Relaxed structures from a DFT study of one Au atom on free-standing graphene with a divacancy whose 4 rim atoms are replaced by O

They can include metastable forms and reference structures, such as a clean host or a free molecule. Learned potentials proposed many of the starting structures, and made any amorphous part.

A slab (AuC66O4), relaxed in r2SCAN+rVV10:
71
Lattice="14.7285 0 0 -7.3642 12.7552 0 0 0 14" pbc="T T F"
O 5.498 12.335 5.695
C -1.861 8.166 5.847
C 0.605 8.155 5.849
C -0.632 8.868 5.845
C 1.832 8.857 5.849
C -5.59 10.27 5.844
C 1.832 10.272 5.844
C 6.739 10.266 5.839
O 7.939 10.937 5.819
C 5.523 10.977 5.834
C 9.225 0.339 5.935
O 1.859 0.41 5.906
C 4.274 0.371 5.89
C 6.746 0.354 5.893
C 1.839 1.785 5.91
C 4.297 1.791 5.905
C 6.764 1.768 5.916
C 0.618 2.488 5.92
C 3.062 2.497 5.905
C 5.528 2.482 5.912
C 8.008 2.468 5.932
C 10.495 2.451 5.936
C 12.942 2.487 5.91
C -1.818 3.896 5.873
C 0.628 3.901 5.893
C 3.07 3.907 5.902
C 5.53 3.901 5.913
C 7.995 3.888 5.915
C 10.463 3.873 5.897
C -0.601 4.62 5.874
C 1.847 4.613 5.889
C 4.304 4.608 5.905
C 6.76 4.6 5.909
C 9.223 4.592 5.897
C 11.675 4.598 5.873
C -3.066 6.025 5.861
C -0.614 6.029 5.862
C 1.838 6.032 5.875
C 4.298 6.023 5.896
C 6.751 6.015 5.895
C 9.212 6.014 5.88
C -1.85 6.744 5.853
C 0.613 6.741 5.861
C 3.066 6.736 5.882
C 5.525 6.724 5.893
C 7.977 6.727 5.881
C 10.429 6.737 5.865
C 3.061 8.148 5.875
C 5.515 8.143 5.884
C 7.961 8.137 5.865
C -4.311 8.16 5.856
C -3.097 8.884 5.85
C 4.294 8.852 5.888
C 6.734 8.854 5.865
C 9.179 8.868 5.854
C -3.125 10.308 5.856
C -0.639 10.281 5.854
C 4.304 10.262 5.879
C -4.389 11.037 5.859
C -1.879 10.994 5.862
C 0.601 10.983 5.86
C 3.063 10.974 5.867
C -1.858 12.407 5.879
C 0.618 12.397 5.888
C -4.326 12.46 5.883
C 11.758 1.741 5.963
O -0.578 1.817 5.961
C 9.244 1.76 5.954
C 3.074 12.37 5.96
C 11.727 0.277 6.21
Au 11.909 0.161 8.305

A slab (AuC66O4), relaxed in r2SCAN+rVV10:
71
Lattice="14.7285 0 0 -7.3642 12.7552 0 0 0 14" pbc="T T F"
O -0.583 1.833 5.694
C 11.684 0.299 5.84
C 11.744 1.722 5.839
C 12.948 2.486 5.848
O 5.504 12.351 5.845
O 1.874 0.41 5.886
C 4.279 0.369 5.875
C 6.747 0.354 5.866
C 9.22 0.35 5.856
C 1.859 1.772 5.932
C 4.297 1.787 5.878
C 6.759 1.77 5.873
C 9.237 1.761 5.864
C 10.483 2.45 5.863
C 3.056 2.487 5.901
C 5.523 2.481 5.879
C 7.994 2.473 5.874
C -1.821 3.884 5.903
C 3.064 3.909 5.925
C 5.525 3.901 5.89
C 7.986 3.889 5.883
C 10.456 3.874 5.886
C -0.594 4.613 5.884
C 1.841 4.612 5.924
C 4.292 4.606 5.904
C 6.751 4.6 5.889
C 9.216 4.593 5.887
C 11.67 4.595 5.903
C -3.07 6.019 5.89
C -0.615 6.03 5.861
C 1.836 6.03 5.884
C 4.292 6.023 5.894
C 6.746 6.018 5.893
C 9.207 6.015 5.892
C -1.848 6.74 5.868
C 0.609 6.739 5.867
C 3.064 6.732 5.882
C 5.521 6.724 5.891
C 7.971 6.73 5.892
C 10.428 6.734 5.888
C 3.059 8.148 5.872
C 5.513 8.143 5.883
C 7.957 8.14 5.886
C -4.311 8.161 5.879
C -1.857 8.162 5.864
C 0.604 8.155 5.862
C 4.291 8.849 5.875
C -3.096 8.882 5.869
C -0.628 8.864 5.859
C 1.834 8.855 5.865
C 6.733 8.856 5.882
C 9.18 8.869 5.879
C -5.587 10.269 5.872
C -3.121 10.304 5.866
C -0.633 10.283 5.859
C 1.839 10.273 5.86
C 4.299 10.262 5.866
C 6.737 10.273 5.871
O 7.944 10.944 5.866
C -4.384 11.031 5.869
C -1.875 10.993 5.864
C 0.602 10.985 5.859
C 3.068 10.964 5.859
C 5.523 10.975 5.863
C -1.853 12.405 5.868
C 0.618 12.401 5.859
C 3.09 12.388 5.851
C -4.319 12.456 5.878
C 0.619 3.913 5.95
C 0.584 2.465 6.168
Au 0.465 2.269 8.306

A slab (AuC66O4, net moment 1 μB), relaxed in r2SCAN+rVV10:
71
Lattice="14.7285 0 0 -7.3642 12.7552 0 0 0 14" pbc="T T F"
C 11.685 0.297 5.701
O 1.859 0.407 5.681
C 4.272 0.369 5.723
C 6.746 0.355 5.733
C 9.22 0.35 5.727
C 11.747 1.721 5.705
O -0.578 1.815 5.677
C 1.839 1.783 5.708
C 4.294 1.793 5.726
C 6.761 1.772 5.731
C 9.238 1.762 5.724
C 0.623 2.485 5.708
C 3.062 2.495 5.725
C 5.523 2.484 5.731
C 7.995 2.474 5.728
C 10.485 2.45 5.717
C 12.949 2.487 5.702
C -1.819 3.885 5.716
C 0.628 3.9 5.724
C 3.069 3.908 5.735
C 5.528 3.902 5.734
C 7.99 3.891 5.726
C 10.458 3.874 5.72
C -0.596 4.616 5.724
C 1.848 4.613 5.736
C 4.302 4.609 5.738
C 6.757 4.602 5.731
C 9.219 4.595 5.723
C 11.671 4.596 5.721
C -3.067 6.021 5.726
C -0.612 6.026 5.733
C 1.838 6.031 5.742
C 4.296 6.023 5.74
C 6.749 6.017 5.73
C 9.21 6.015 5.722
C -1.848 6.742 5.731
C 0.613 6.739 5.74
C 3.067 6.733 5.743
C 5.524 6.726 5.735
C 7.975 6.731 5.723
C 10.43 6.736 5.723
C 3.061 8.148 5.742
C 5.515 8.144 5.731
C 7.959 8.14 5.716
C -4.308 8.161 5.722
C -1.857 8.162 5.732
C 0.606 8.154 5.742
C 4.293 8.849 5.735
C -3.096 8.883 5.726
C -0.627 8.866 5.738
C 1.835 8.855 5.742
C 6.735 8.856 5.717
C 9.181 8.872 5.712
C -5.587 10.269 5.698
C -3.122 10.307 5.723
C -0.632 10.283 5.737
C 1.84 10.273 5.737
C 4.3 10.262 5.723
C 6.739 10.272 5.7
O 7.941 10.942 5.666
C -4.385 11.035 5.708
C -1.876 10.995 5.731
C 0.602 10.985 5.737
C 3.068 10.964 5.727
C 5.524 10.973 5.702
O 5.503 12.349 5.668
C -1.858 12.406 5.731
C 0.617 12.402 5.734
C 3.091 12.388 5.72
C -4.323 12.459 5.706
Au 7.325 12.74 8.334

A slab (AuC66O4, net moment 0.5 μB), relaxed in r2SCAN+rVV10:
71
Lattice="14.7285 0 0 -7.3642 12.7552 0 0 0 14" pbc="T T F"
C 9.219 0.349 5.734
C 11.684 0.296 5.712
O 1.859 0.406 5.664
C 4.271 0.367 5.718
C 6.745 0.354 5.734
C 11.746 1.72 5.711
O -0.58 1.814 5.662
C 1.838 1.782 5.701
C 4.293 1.792 5.723
C 6.76 1.771 5.735
C 9.237 1.76 5.732
C 10.484 2.449 5.725
C 0.622 2.484 5.7
C 3.061 2.494 5.722
C 5.522 2.482 5.735
C 7.994 2.473 5.737
C 12.948 2.486 5.701
C -1.82 3.884 5.718
C 0.627 3.899 5.722
C 3.068 3.906 5.738
C 5.527 3.901 5.744
C 7.989 3.89 5.741
C 10.457 3.873 5.731
C -0.597 4.615 5.723
C 1.847 4.612 5.738
C 4.301 4.607 5.747
C 6.756 4.601 5.747
C 9.218 4.594 5.738
C 11.67 4.594 5.729
C -3.068 6.019 5.734
C -0.613 6.025 5.734
C 1.838 6.03 5.747
C 9.209 6.014 5.741
C -1.849 6.741 5.735
C 0.612 6.738 5.744
C 7.974 6.729 5.746
C 10.429 6.735 5.738
C 7.958 8.139 5.739
C -4.309 8.16 5.734
C -1.858 8.161 5.737
C 0.604 8.153 5.746
C -3.097 8.881 5.732
C -0.628 8.865 5.74
C 6.734 8.855 5.741
C 9.18 8.871 5.73
C -5.588 10.268 5.712
C -3.124 10.305 5.725
C -0.633 10.281 5.738
C 1.839 10.272 5.745
C 4.299 10.261 5.741
C 6.738 10.27 5.722
O 7.94 10.941 5.689
C -4.385 11.034 5.712
C -1.877 10.994 5.731
C 0.601 10.983 5.741
C 3.067 10.963 5.739
C 5.523 10.972 5.722
O 5.503 12.348 5.69
C -1.858 12.405 5.729
C 0.616 12.4 5.737
C 3.09 12.387 5.73
C -4.323 12.458 5.701
C 4.295 6.022 5.755
C 6.748 6.016 5.751
C 3.066 6.732 5.755
C 5.523 6.724 5.756
C 3.06 8.147 5.756
C 5.514 8.143 5.753
C 4.292 8.848 5.753
C 1.834 8.853 5.751
Au 0.026 0.052 8.338

A slab (AuC66O4), relaxed in r2SCAN+rVV10:
71
Lattice="14.7285 0 0 -7.3642 12.7552 0 0 0 14" pbc="T T F"
Au 8.025 11.176 5.442
C 6.611 10.271 6.476
C 5.44 10.961 6.73
O 5.426 12.34 6.669
C 6.712 8.894 6.821
C 11.651 0.298 6.899
C 11.734 1.72 7.002
C 10.475 2.457 7.048
C 6.747 6.038 7.038
C 7.971 6.76 7.028
C 5.506 8.163 6.991
C 7.964 8.187 7.02
C 4.27 8.852 7.035
C 4.248 10.26 6.984
C 3.032 10.969 7.046
C 3.058 12.39 7.008
C 9.203 0.358 7.086
C 9.228 1.771 7.071
C 7.991 2.487 7.102
C 12.942 2.476 7.09
C -1.825 3.88 7.132
C 5.527 3.915 7.148
C 7.986 3.904 7.08
C 10.45 3.88 7.077
C 6.753 4.621 7.083
C 9.212 4.605 7.075
C 11.667 4.595 7.107
C -3.071 6.02 7.142
C 4.294 6.032 7.145
C 9.203 6.034 7.079
C 5.517 6.742 7.074
C 10.425 6.741 7.124
C 3.047 8.146 7.13
C 1.817 10.272 7.134
C 6.747 0.368 7.194
O -0.587 1.802 7.167
C 6.759 1.782 7.162
C 0.618 2.47 7.23
C 5.524 2.496 7.191
C 0.625 3.888 7.211
C 3.067 3.906 7.221
C -0.604 4.606 7.186
C 1.841 4.606 7.22
C 4.298 4.616 7.174
C -0.62 6.019 7.204
C 1.832 6.027 7.205
C -1.853 6.736 7.199
C 0.607 6.733 7.214
C 3.056 6.733 7.167
C 0.597 8.149 7.21
C -4.32 8.166 7.216
C -1.865 8.162 7.247
C -0.631 8.865 7.234
C 1.821 8.853 7.164
C -0.63 10.283 7.226
C 0.594 10.99 7.173
C 0.609 12.408 7.154
C 4.29 0.381 7.302
C 1.842 1.768 7.307
C 4.301 1.797 7.258
C 3.059 2.493 7.269
C -3.089 8.881 7.29
C 9.181 8.868 7.254
C -3.091 10.31 7.331
C -1.859 11 7.269
C -1.85 12.415 7.261
O 1.873 0.393 7.417
C -4.295 12.448 7.412
C -4.315 11.042 7.464
C -5.521 10.26 7.786
O 8.354 10.682 8.558

A slab (AuC66O4, net moment 1 μB), relaxed in r2SCAN+rVV10:
71
Lattice="14.7285 0 0 -7.3642 12.7552 0 0 0 14" pbc="T T F"
Au -7.343 12.747 5.671
C 4.303 4.607 8.25
C 1.84 6.029 8.25
C 4.298 6.022 8.246
C 3.068 6.731 8.246
C 5.526 6.724 8.249
C 3.062 8.146 8.25
C 9.222 0.348 8.268
C 11.687 0.295 8.294
O 1.861 0.406 8.329
C 4.274 0.367 8.276
C 6.748 0.353 8.264
C 11.749 1.72 8.288
O -0.577 1.813 8.326
C 1.84 1.782 8.291
C 4.296 1.791 8.27
C 6.762 1.77 8.262
C 9.24 1.759 8.268
C 10.487 2.448 8.274
C 0.625 2.483 8.29
C 3.064 2.493 8.27
C 5.525 2.482 8.261
C 7.996 2.472 8.262
C 12.951 2.485 8.294
C -1.817 3.883 8.276
C 0.629 3.899 8.27
C 3.071 3.906 8.256
C 5.529 3.9 8.253
C 7.991 3.889 8.259
C 10.46 3.872 8.268
C -0.595 4.614 8.269
C 1.849 4.611 8.256
C 6.759 4.601 8.254
C 9.221 4.593 8.262
C 11.673 4.594 8.268
C -3.066 6.019 8.263
C -0.611 6.024 8.261
C 6.751 6.015 8.253
C 9.212 6.013 8.261
C -1.846 6.74 8.262
C 0.615 6.737 8.254
C 7.977 6.729 8.26
C 10.432 6.734 8.263
C 5.516 8.142 8.255
C 7.961 8.138 8.268
C -4.307 8.159 8.267
C -1.855 8.16 8.262
C 0.607 8.152 8.254
C 4.295 8.847 8.255
C -3.094 8.881 8.268
C -0.626 8.864 8.26
C 1.836 8.853 8.254
C 6.737 8.854 8.269
C 9.183 8.87 8.275
C -5.585 10.267 8.293
C -3.121 10.305 8.274
C -0.631 10.281 8.263
C 1.841 10.271 8.261
C 4.302 10.26 8.27
C 6.741 10.27 8.289
O 7.943 10.94 8.325
C -4.383 11.033 8.289
C -1.874 10.993 8.269
C 0.604 10.983 8.262
C 3.07 10.962 8.27
C 5.525 10.971 8.29
O 5.505 12.347 8.325
C -1.856 12.404 8.268
C 0.618 12.4 8.264
C 3.092 12.386 8.277
C -4.321 12.457 8.295

A slab (AuC66O4, net moment 1 μB), relaxed in r2SCAN+rVV10:
71
Lattice="14.7285 0 0 -7.3642 12.7552 0 0 0 14" pbc="T T F"
Au 6.874 10.488 5.699
C 6.818 10.318 7.858
C 6.789 8.869 8.044
C 11.724 0.332 8.129
C 6.791 0.384 8.144
C 9.262 0.381 8.132
O -0.532 1.841 8.139
C 1.885 1.812 8.144
C 4.34 1.822 8.144
C 6.806 1.801 8.141
C 9.283 1.792 8.134
C 11.792 1.755 8.134
C 0.67 2.514 8.139
C 3.109 2.524 8.141
C 5.569 2.513 8.14
C 8.04 2.503 8.137
C 10.53 2.482 8.133
C 12.994 2.518 8.134
C -1.772 3.916 8.132
C 0.675 3.931 8.133
C 3.117 3.937 8.135
C 5.574 3.93 8.133
C 8.036 3.921 8.135
C 10.504 3.904 8.131
C -0.549 4.647 8.131
C 1.895 4.643 8.132
C 4.349 4.637 8.131
C 6.804 4.63 8.131
C 9.265 4.624 8.133
C 11.718 4.626 8.129
C 6.798 6.045 8.124
C 9.256 6.044 8.13
C -3.02 6.052 8.124
C -0.564 6.056 8.128
C 1.887 6.061 8.126
C 4.344 6.053 8.121
C -1.8 6.772 8.126
C 0.661 6.769 8.128
C 3.116 6.763 8.117
C 5.572 6.754 8.112
C 8.022 6.755 8.131
C 10.478 6.766 8.117
C -4.261 8.19 8.107
C -1.809 8.192 8.131
C 0.655 8.186 8.131
C 3.114 8.18 8.107
C 5.567 8.171 8.074
C 8.003 8.17 8.112
C -3.048 8.911 8.128
C -0.58 8.896 8.137
C 1.882 8.886 8.125
C 4.343 8.878 8.081
C 9.229 8.902 8.105
C -3.075 10.336 8.147
C -0.586 10.312 8.141
C 1.884 10.304 8.133
C 4.348 10.298 8.099
C -1.829 11.024 8.147
C 0.647 11.014 8.139
C 3.111 10.998 8.127
C 5.551 11.015 8.069
C 0.661 12.432 8.138
C 3.132 12.419 8.127
O 5.542 12.376 8.137
O 1.903 0.435 8.154
C 4.318 0.397 8.153
C -5.539 10.297 8.157
C -4.336 11.064 8.164
C -1.812 12.435 8.15
C -4.277 12.486 8.162
O 7.989 10.954 8.301
